Relaxed surfaces of MgY2Ni2 (P4/mbm)

Miller indices refer to the conventional cell with roughly a = 7.3 Å, c = 3.7 Å. A slab's termination, or an adsorbate's site, needn't be the most stable one. Unless it was free, the lattice is the bulk crystal's, which may come from another functional.

A (110) slab (4 Mg, 8 Ni and 8 Y atoms), relaxed in RPBE:
20
Lattice="3.7835 0 0 0 10.5623 0 0 0 25.8623" pbc="T T F"
Mg 0 10.401 7.802
Y 1.892 2.664 8.609
Ni 0 8.11 9.186
Ni 0 1.368 10.128
Y 1.892 6.128 10.115
Ni 0 3.924 10.256
Y 1.892 9.72 10.423
Ni 0 7.853 11.602
Y 1.892 2.625 12.075
Mg 0 5.301 12.775
Mg 0 0.02 13.088
Y 1.892 7.906 13.787
Ni 0 2.572 14.26
Y 1.892 4.439 15.439
Ni 0 9.205 15.606
Y 1.892 0.846 15.747
Ni 0 6.649 15.734
Ni 0 2.829 16.676
Y 1.892 7.945 17.253
Mg 0 5.12 18.06

A (110) slab with N added as an adsorbate (8 Mg, 1 N, 16 Ni and 16 Y atoms), relaxed in RPBE with the first 26 atoms held:
41
Lattice="7.5669 0 0 0 10.5623 0 0 0 25.8623" pbc="T T F"
Mg 0 10.401 6.552
Mg 3.783 10.401 6.552
Y 1.892 2.664 7.359
Y 5.675 2.664 7.359
Ni 0 8.11 7.936
Ni 3.783 8.11 7.936
Ni 0 1.368 8.878
Ni 3.783 1.368 8.878
Y 1.892 6.128 8.865
Y 5.675 6.128 8.865
Ni 0 3.924 9.006
Ni 3.783 3.924 9.006
Y 1.892 9.72 9.173
Y 5.675 9.72 9.173
Ni 0 7.853 10.352
Ni 3.783 7.853 10.352
Y 1.892 2.625 10.825
Y 5.675 2.625 10.825
Mg 0 5.301 11.525
Mg 3.783 5.301 11.525
Mg 0 0.02 11.838
Mg 3.783 0.02 11.838
Y 1.892 7.906 12.537
Y 5.675 7.906 12.537
Ni 0 2.572 13.01
Ni 3.783 2.572 13.01
Y 5.675 4.416 14.143
Y 1.892 4.459 14.235
Ni 3.815 9.188 14.375
Ni 7.535 9.188 14.375
Y 5.675 0.838 14.461
Y 1.892 0.952 14.522
Ni 3.881 6.585 14.505
Ni 7.47 6.585 14.505
N 1.892 9.297 14.561
Ni 3.865 2.827 15.436
Ni 7.485 2.827 15.436
Y 5.675 7.953 16.035
Y 1.892 7.732 16.069
Mg 3.923 5.061 16.845
Mg 7.428 5.061 16.845

A (110) slab with N added as an adsorbate (8 Mg, 1 N, 16 Ni and 16 Y atoms), relaxed in RPBE with the first 26 atoms held:
41
Lattice="7.5669 0 0 0 10.5623 0 0 0 25.8623" pbc="T T F"
Mg 0 10.401 6.552
Mg 3.783 10.401 6.552
Y 1.892 2.664 7.359
Y 5.675 2.664 7.359
Ni 0 8.11 7.936
Ni 3.783 8.11 7.936
Ni 0 1.368 8.878
Ni 3.783 1.368 8.878
Y 1.892 6.128 8.865
Y 5.675 6.128 8.865
Ni 0 3.924 9.006
Ni 3.783 3.924 9.006
Y 1.892 9.72 9.173
Y 5.675 9.72 9.173
Ni 0 7.853 10.352
Ni 3.783 7.853 10.352
Y 1.892 2.625 10.825
Y 5.675 2.625 10.825
Mg 0 5.301 11.525
Mg 3.783 5.301 11.525
Mg 0 0.02 11.838
Mg 3.783 0.02 11.838
Y 1.892 7.906 12.537
Y 5.675 7.906 12.537
Ni 0 2.572 13.01
Ni 3.783 2.572 13.01
Ni 0 9.202 14.022
Y 1.914 4.499 14.177
Y 5.653 4.499 14.177
Ni 0 6.69 14.397
Ni 3.783 9.309 14.405
Ni 3.783 6.808 14.531
Y 1.739 0.868 14.722
Y 5.828 0.868 14.722
Ni 3.783 2.909 15.432
Ni 0 3.046 15.438
N 0 9.945 15.83
Y 1.708 8.297 16.044
Y 5.859 8.297 16.044
Mg 3.783 5.335 16.773
Mg 0 5.369 16.774

A (110) slab with N added as an adsorbate (8 Mg, 1 N, 16 Ni and 16 Y atoms), relaxed in RPBE with the first 26 atoms held:
41
Lattice="7.5669 0 0 0 10.5623 0 0 0 25.8623" pbc="T T F"
Mg 0 10.401 6.552
Mg 3.783 10.401 6.552
Y 1.892 2.664 7.359
Y 5.675 2.664 7.359
Ni 0 8.11 7.936
Ni 3.783 8.11 7.936
Ni 0 1.368 8.878
Ni 3.783 1.368 8.878
Y 1.892 6.128 8.865
Y 5.675 6.128 8.865
Ni 0 3.924 9.006
Ni 3.783 3.924 9.006
Y 1.892 9.72 9.173
Y 5.675 9.72 9.173
Ni 0 7.853 10.352
Ni 3.783 7.853 10.352
Y 1.892 2.625 10.825
Y 5.675 2.625 10.825
Mg 0 5.301 11.525
Mg 3.783 5.301 11.525
Mg 0 0.02 11.838
Mg 3.783 0.02 11.838
Y 1.892 7.906 12.537
Y 5.675 7.906 12.537
Ni 0 2.572 13.01
Ni 3.783 2.572 13.01
Y 5.675 4.424 14.16
Ni 3.915 6.682 14.295
Ni 7.436 6.682 14.295
Y 5.675 0.77 14.406
Ni 0.038 9.148 14.365
Ni 3.746 9.148 14.365
Y 1.892 0.829 14.537
Y 1.892 4.479 14.496
Ni 3.974 2.692 15.418
Ni 7.377 2.692 15.418
Y 5.675 7.945 15.996
Y 1.892 7.625 16.144
N 1.892 5.516 16.557
Mg 3.905 5.049 16.874
Mg 7.445 5.049 16.874

A (201) slab with N added as an adsorbate (6 Mg, 1 N, 12 Ni and 12 Y atoms), relaxed in RPBE with the first 16 atoms held:
31
Lattice="7.4687 0 0 0 10.632 0 0 0 21.8859" pbc="T T F"
Y 5.006 0.488 6.729
Ni 4.795 3.346 6.673
Y 6.197 5.804 6.729
Ni 6.408 8.662 6.673
Mg 0.004 2.702 7.054
Mg 3.731 8.018 7.054
Ni 2.864 2.067 7.642
Y 2.501 4.958 7.554
Ni 0.87 7.383 7.642
Y 1.233 10.274 7.554
Ni 6.541 0.676 9
Ni 4.662 5.992 9
Y 5.062 3.139 9.305
Y 6.141 8.455 9.305
Mg 3.734 0.069 9.693
Mg 0 5.385 9.693
Y 1.325 2.327 10.076
Y 2.376 7.644 10.053
Ni 2.811 4.813 10.357
Ni 0.956 10.085 10.46
Ni 4.516 8.691 11.644
Ni 6.591 3.426 11.7
Y 4.992 5.841 11.832
Y 6.194 0.512 11.93
Mg 3.719 2.812 12.349
Mg 7.451 8.101 12.473
N 0.5 10.091 12.462
Ni 1.125 2.256 12.743
Y 1.249 4.953 12.657
Ni 2.775 7.33 12.686
Y 2.52 10.272 12.936

A (201) slab with N added as an adsorbate (6 Mg, 1 N, 12 Ni and 12 Y atoms), relaxed in RPBE with the first 16 atoms held:
31
Lattice="7.4687 0 0 0 10.632 0 0 0 21.8859" pbc="T T F"
Y 5.006 0.488 6.729
Ni 4.795 3.346 6.673
Y 6.197 5.804 6.729
Ni 6.408 8.662 6.673
Mg 0.004 2.702 7.054
Mg 3.731 8.018 7.054
Ni 2.864 2.067 7.642
Y 2.501 4.958 7.554
Ni 0.87 7.383 7.642
Y 1.233 10.274 7.554
Ni 6.541 0.676 9
Ni 4.662 5.992 9
Y 5.062 3.139 9.305
Y 6.141 8.455 9.305
Mg 3.734 0.069 9.693
Mg 0 5.385 9.693
Y 1.362 2.331 10.039
Y 2.425 7.663 9.999
Ni 0.925 10.144 10.408
Ni 2.702 4.856 10.569
Ni 6.6 3.275 11.645
Ni 4.63 8.686 11.661
Y 6.202 0.473 11.844
Y 5.043 5.785 11.894
Mg 0.079 7.985 12.318
Mg 3.707 2.909 12.477
Ni 2.6 7.009 12.531
Ni 1.068 1.859 12.611
N 3.114 5.028 12.591
Y 2.565 10.084 12.663
Y 1.056 4.667 13.045

A (201) slab with N added as an adsorbate (6 Mg, 1 N, 12 Ni and 12 Y atoms), relaxed in RPBE with the first 16 atoms held:
31
Lattice="7.4687 0 0 0 10.632 0 0 0 21.8859" pbc="T T F"
Y 5.006 0.488 6.729
Ni 4.795 3.346 6.673
Y 6.197 5.804 6.729
Ni 6.408 8.662 6.673
Mg 0.004 2.702 7.054
Mg 3.731 8.018 7.054
Ni 2.864 2.067 7.642
Y 2.501 4.958 7.554
Ni 0.87 7.383 7.642
Y 1.233 10.274 7.554
Ni 6.541 0.676 9
Ni 4.662 5.992 9
Y 5.062 3.139 9.305
Y 6.141 8.455 9.305
Mg 3.734 0.069 9.693
Mg 0 5.385 9.693
Y 1.348 2.376 10.075
Y 2.311 7.644 10.182
Ni 2.882 4.788 10.345
Ni 0.926 10.175 10.375
N 7.292 6.522 11.483
Ni 4.559 8.955 11.698
Ni 6.514 3.322 11.784
Y 5.158 5.98 11.792
Y 6.241 0.631 11.852
Mg 3.75 2.94 12.343
Mg 0.014 8.337 12.431
Y 1.234 5.264 12.574
Ni 1.089 2.297 12.701
Y 2.45 10.448 12.666
Ni 2.899 7.642 12.825

A (201) slab (6 Mg, 12 Ni and 12 Y atoms), relaxed in RPBE with the first 16 atoms held:
30
Lattice="7.4687 0 0 0 10.632 0 0 0 21.8859" pbc="T T F"
Y 5.006 0.488 6.729
Ni 4.795 3.346 6.673
Y 6.197 5.804 6.729
Ni 6.408 8.662 6.673
Mg 0.004 2.702 7.054
Mg 3.731 8.018 7.054
Ni 2.864 2.067 7.642
Y 2.501 4.958 7.554
Ni 0.87 7.383 7.642
Y 1.233 10.274 7.554
Ni 6.541 0.676 9
Ni 4.662 5.992 9
Y 5.062 3.139 9.305
Y 6.141 8.455 9.305
Mg 3.734 0.069 9.693
Mg 0 5.385 9.693
Y 1.324 2.306 10.082
Y 2.414 7.624 10.08
Ni 2.81 4.764 10.388
Ni 0.92 10.078 10.389
Ni 6.6 3.372 11.737
Ni 4.599 8.687 11.738
Y 6.237 0.479 11.834
Y 4.962 5.795 11.835
Mg 3.733 2.732 12.327
Mg 7.464 8.045 12.323
Y 1.266 4.944 12.649
Ni 1.059 2.093 12.716
Ni 2.672 7.408 12.712
Y 2.46 10.261 12.656

A (310) slab (8 Mg, 16 Ni and 16 Y atoms), relaxed in RPBE:
40
Lattice="3.7835 0 0 0 23.6181 0 0 0 23.6184" pbc="T T F"
Y 1.892 9.757 8.005
Y 1.892 13.542 7.959
Ni 0 21.271 7.954
Mg 0 4.793 8.219
Ni 0 7.691 8.436
Mg 0 16.447 8.412
Ni 0 1.946 8.45
Y 1.892 23.297 8.561
Y 1.892 19.365 8.793
Ni 0 11.678 8.873
Ni 0 14.075 9.89
Y 1.892 2.838 10.246
Y 1.892 6.749 10.227
Ni 0 0.61 10.499
Ni 0 18.301 10.587
Mg 0 21.366 10.606
Mg 0 9.423 10.665
Y 1.892 12.116 11.092
Y 1.892 16.072 11.071
Ni 0 4.796 11.198
Ni 0 7.013 12.42
Y 1.892 19.356 12.548
Y 1.892 23.311 12.526
Mg 0 2.386 12.954
Mg 0 14.061 13.012
Ni 0 17.127 13.031
Ni 0 11.199 13.119
Y 1.892 5.06 13.391
Y 1.892 8.971 13.372
Ni 0 21.352 13.728
Ni 0 0.131 14.745
Y 1.892 16.062 14.825
Y 1.892 12.13 15.058
Ni 0 4.118 15.183
Ni 0 9.863 15.168
Mg 0 18.981 15.206
Mg 0 7.016 15.399
Y 1.892 2.052 15.614
Ni 0 14.157 15.664
Y 1.892 21.885 15.66

A (310) slab with N added as an adsorbate (16 Mg, 1 N, 32 Ni and 32 Y atoms), relaxed in RPBE with the first 44 atoms held:
81
Lattice="7.5669 0 0 0 23.6181 0 0 0 23.6184" pbc="T T F"
Y 1.892 13.542 6.709
Y 5.675 13.542 6.709
Ni 0 21.271 6.704
Ni 3.783 21.271 6.704
Y 1.892 9.757 6.755
Y 5.675 9.757 6.755
Mg 0 4.793 6.969
Mg 3.783 4.793 6.969
Ni 0 1.946 7.2
Ni 3.783 1.946 7.2
Ni 0 7.691 7.186
Ni 3.783 7.691 7.186
Mg 0 16.447 7.162
Mg 3.783 16.447 7.162
Y 1.892 23.297 7.311
Y 5.675 23.297 7.311
Y 1.892 19.365 7.543
Y 5.675 19.365 7.543
Ni 0 11.678 7.623
Ni 3.783 11.678 7.623
Ni 0 14.075 8.64
Ni 3.783 14.075 8.64
Y 1.892 2.838 8.996
Y 5.675 2.838 8.996
Y 1.892 6.749 8.977
Y 5.675 6.749 8.977
Ni 0 0.61 9.249
Ni 3.783 0.61 9.249
Ni 0 18.301 9.337
Ni 3.783 18.301 9.337
Mg 0 9.423 9.415
Mg 3.783 9.423 9.415
Mg 0 21.366 9.356
Mg 3.783 21.366 9.356
Y 1.892 12.116 9.842
Y 5.675 12.116 9.842
Y 1.892 16.072 9.821
Y 5.675 16.072 9.821
Ni 0 4.796 9.948
Ni 3.783 4.796 9.948
Ni 0 7.013 11.17
Ni 3.783 7.013 11.17
Y 1.892 23.311 11.276
Y 5.675 23.311 11.276
Y 5.675 19.359 11.255
Y 1.892 19.319 11.472
Mg 0.014 2.374 11.697
Mg 3.769 2.374 11.697
Ni 3.878 17.065 11.696
Ni 7.473 17.065 11.696
Mg 0.073 14.102 11.786
Mg 3.71 14.102 11.786
Ni 3.788 11.237 11.896
Ni 7.563 11.237 11.896
Y 5.675 5.041 12.149
Y 1.892 8.991 12.139
Y 5.675 8.997 12.125
Y 1.892 5.048 12.152
Ni 3.908 21.371 12.396
Ni 7.442 21.371 12.396
Ni 0.016 0.042 13.462
Ni 3.767 0.042 13.462
Y 5.675 15.97 13.605
Y 1.892 16.581 13.66
Y 5.675 12.227 13.846
Ni 0.014 4.073 13.942
Ni 3.769 4.073 13.942
Ni 3.823 9.887 13.93
Ni 7.527 9.887 13.93
Y 1.892 12.099 13.857
N 1.892 18.931 14.006
Mg 4.014 18.93 13.957
Mg 7.336 18.93 13.957
Mg 3.79 7.019 14.143
Mg 7.56 7.019 14.143
Y 1.892 1.952 14.343
Y 5.675 2.002 14.298
Y 1.892 21.235 14.308
Ni 0.186 14.25 14.37
Ni 3.597 14.25 14.37
Y 5.675 21.872 14.446

A (310) slab with N added as an adsorbate (16 Mg, 1 N, 32 Ni and 32 Y atoms), relaxed in RPBE with the first 44 atoms held:
81
Lattice="7.5669 0 0 0 23.6181 0 0 0 23.6184" pbc="T T F"
Y 1.892 13.542 6.709
Y 5.675 13.542 6.709
Ni 0 21.271 6.704
Ni 3.783 21.271 6.704
Y 1.892 9.757 6.755
Y 5.675 9.757 6.755
Mg 0 4.793 6.969
Mg 3.783 4.793 6.969
Ni 0 1.946 7.2
Ni 3.783 1.946 7.2
Ni 0 7.691 7.186
Ni 3.783 7.691 7.186
Mg 0 16.447 7.162
Mg 3.783 16.447 7.162
Y 1.892 23.297 7.311
Y 5.675 23.297 7.311
Y 1.892 19.365 7.543
Y 5.675 19.365 7.543
Ni 0 11.678 7.623
Ni 3.783 11.678 7.623
Ni 0 14.075 8.64
Ni 3.783 14.075 8.64
Y 1.892 2.838 8.996
Y 5.675 2.838 8.996
Y 1.892 6.749 8.977
Y 5.675 6.749 8.977
Ni 0 0.61 9.249
Ni 3.783 0.61 9.249
Ni 0 18.301 9.337
Ni 3.783 18.301 9.337
Mg 0 9.423 9.415
Mg 3.783 9.423 9.415
Mg 0 21.366 9.356
Mg 3.783 21.366 9.356
Y 1.892 12.116 9.842
Y 5.675 12.116 9.842
Y 1.892 16.072 9.821
Y 5.675 16.072 9.821
Ni 0 4.796 9.948
Ni 3.783 4.796 9.948
Ni 0 7.013 11.17
Ni 3.783 7.013 11.17
Y 1.892 23.311 11.276
Y 5.675 23.311 11.276
Y 5.675 19.345 11.272
Y 1.892 19.365 11.317
Mg 3.79 2.413 11.71
Mg 7.561 2.413 11.71
Mg 0.008 14.051 11.763
Mg 3.776 14.051 11.763
Ni 3.786 17.099 11.766
Ni 7.564 17.099 11.766
Ni 0.003 11.203 11.874
Ni 3.781 11.203 11.874
Y 5.675 5.098 12.108
Y 1.892 8.977 12.134
Y 5.675 8.988 12.119
Y 1.892 5.082 12.156
Ni 3.864 21.298 12.461
Ni 7.487 21.298 12.461
Ni 3.822 0.154 13.488
Ni 7.529 0.154 13.488
Y 5.675 16.02 13.576
Y 1.892 16.061 13.582
N 1.892 0.213 13.723
Y 1.892 12.116 13.827
Y 5.675 12.128 13.823
Ni 3.867 4.165 13.906
Ni 7.484 4.165 13.906
Ni 3.792 9.87 13.926
Ni 7.558 9.87 13.926
Mg 3.855 18.94 13.943
Mg 7.495 18.94 13.943
Mg 3.811 7.025 14.162
Mg 7.539 7.025 14.162
Y 5.675 2.051 14.358
Ni 0.017 14.154 14.427
Ni 3.767 14.154 14.427
Y 1.892 21.741 14.389
Y 5.675 21.894 14.422
Y 1.892 2.25 14.492

A (310) slab with N added as an adsorbate (16 Mg, 1 N, 32 Ni and 32 Y atoms), relaxed in RPBE with the first 44 atoms held:
81
Lattice="7.5669 0 0 0 23.6181 0 0 0 23.6184" pbc="T T F"
Y 1.892 13.542 6.709
Y 5.675 13.542 6.709
Ni 0 21.271 6.704
Ni 3.783 21.271 6.704
Y 1.892 9.757 6.755
Y 5.675 9.757 6.755
Mg 0 4.793 6.969
Mg 3.783 4.793 6.969
Ni 0 1.946 7.2
Ni 3.783 1.946 7.2
Ni 0 7.691 7.186
Ni 3.783 7.691 7.186
Mg 0 16.447 7.162
Mg 3.783 16.447 7.162
Y 1.892 23.297 7.311
Y 5.675 23.297 7.311
Y 1.892 19.365 7.543
Y 5.675 19.365 7.543
Ni 0 11.678 7.623
Ni 3.783 11.678 7.623
Ni 0 14.075 8.64
Ni 3.783 14.075 8.64
Y 1.892 2.838 8.996
Y 5.675 2.838 8.996
Y 1.892 6.749 8.977
Y 5.675 6.749 8.977
Ni 0 0.61 9.249
Ni 3.783 0.61 9.249
Ni 0 18.301 9.337
Ni 3.783 18.301 9.337
Mg 0 9.423 9.415
Mg 3.783 9.423 9.415
Mg 0 21.366 9.356
Mg 3.783 21.366 9.356
Y 1.892 12.116 9.842
Y 5.675 12.116 9.842
Y 1.892 16.072 9.821
Y 5.675 16.072 9.821
Ni 0 4.796 9.948
Ni 3.783 4.796 9.948
Ni 0 7.013 11.17
Ni 3.783 7.013 11.17
Y 1.892 23.311 11.276
Y 5.675 23.311 11.276
Y 1.874 19.386 11.287
Y 5.693 19.386 11.287
Mg 0 2.403 11.681
Mg 3.783 2.399 11.689
Mg 3.783 14.049 11.757
Mg 0 14.059 11.753
Ni 3.783 17.14 11.779
Ni 0 17.172 11.832
Ni 0 11.196 11.867
Ni 3.783 11.195 11.869
Y 1.891 5.072 12.145
Y 5.676 5.072 12.145
Y 1.891 8.975 12.126
Y 5.676 8.975 12.126
Ni 0 21.309 12.513
Ni 3.783 21.352 12.563
Ni 3.783 0.151 13.422
Ni 0 0.266 13.398
Y 1.898 16.034 13.567
Y 5.669 16.034 13.567
Y 1.89 12.123 13.811
Y 5.677 12.123 13.811
Ni 3.783 4.144 13.935
Ni 0 4.153 13.943
Ni 0 9.867 13.922
Ni 3.783 9.866 13.922
Mg 3.783 18.97 13.939
Mg 0 18.875 14.07
Mg 0 7.026 14.16
Mg 3.783 7.022 14.16
Y 1.896 2.071 14.328
Y 5.671 2.071 14.328
Ni 0 14.145 14.42
Ni 3.783 14.139 14.434
N 0 20.818 14.603
Y 1.838 21.882 14.598
Y 5.729 21.882 14.598

A (310) slab (16 Mg, 32 Ni and 32 Y atoms), relaxed in RPBE with the first 44 atoms held:
80
Lattice="7.5669 0 0 0 23.6181 0 0 0 23.6184" pbc="T T F"
Y 1.892 13.542 6.709
Y 5.675 13.542 6.709
Ni 0 21.271 6.704
Ni 3.783 21.271 6.704
Y 1.892 9.757 6.755
Y 5.675 9.757 6.755
Mg 0 4.793 6.969
Mg 3.783 4.793 6.969
Ni 0 1.946 7.2
Ni 3.783 1.946 7.2
Ni 0 7.691 7.186
Ni 3.783 7.691 7.186
Mg 0 16.447 7.162
Mg 3.783 16.447 7.162
Y 1.892 23.297 7.311
Y 5.675 23.297 7.311
Y 1.892 19.365 7.543
Y 5.675 19.365 7.543
Ni 0 11.678 7.623
Ni 3.783 11.678 7.623
Ni 0 14.075 8.64
Ni 3.783 14.075 8.64
Y 1.892 2.838 8.996
Y 5.675 2.838 8.996
Y 1.892 6.749 8.977
Y 5.675 6.749 8.977
Ni 0 0.61 9.249
Ni 3.783 0.61 9.249
Ni 0 18.301 9.337
Ni 3.783 18.301 9.337
Mg 0 9.423 9.415
Mg 3.783 9.423 9.415
Mg 0 21.366 9.356
Mg 3.783 21.366 9.356
Y 1.892 12.116 9.842
Y 5.675 12.116 9.842
Y 1.892 16.072 9.821
Y 5.675 16.072 9.821
Ni 0 4.796 9.948
Ni 3.783 4.796 9.948
Ni 0 7.013 11.17
Ni 3.783 7.013 11.17
Y 1.892 23.311 11.276
Y 5.675 23.311 11.276
Y 1.892 19.36 11.301
Y 5.675 19.356 11.306
Mg 0.001 2.384 11.705
Mg 3.782 2.384 11.705
Mg 0.001 14.057 11.762
Mg 3.783 14.057 11.762
Ni 3.785 17.129 11.779
Ni 7.566 17.129 11.779
Ni 3.784 11.203 11.875
Ni 7.566 11.203 11.875
Y 1.892 5.06 12.143
Y 5.675 5.06 12.143
Y 1.892 8.977 12.127
Y 5.675 8.978 12.127
Ni 3.788 21.354 12.487
Ni 7.563 21.354 12.487
Ni 3.784 0.126 13.495
Ni 7.566 0.126 13.495
Y 1.892 16.065 13.583
Y 5.675 16.059 13.58
Y 1.892 12.131 13.818
Y 5.675 12.133 13.819
Ni 0.001 4.12 13.936
Ni 3.783 4.12 13.936
Ni 0 9.874 13.923
Ni 3.784 9.874 13.923
Mg 0.004 18.978 13.966
Mg 3.78 18.978 13.966
Mg 0 7.019 14.154
Mg 3.784 7.019 14.154
Y 1.892 2.047 14.362
Y 5.675 2.051 14.36
Ni 0.006 14.166 14.42
Ni 3.777 14.166 14.42
Y 1.892 21.885 14.42
Y 5.675 21.887 14.421
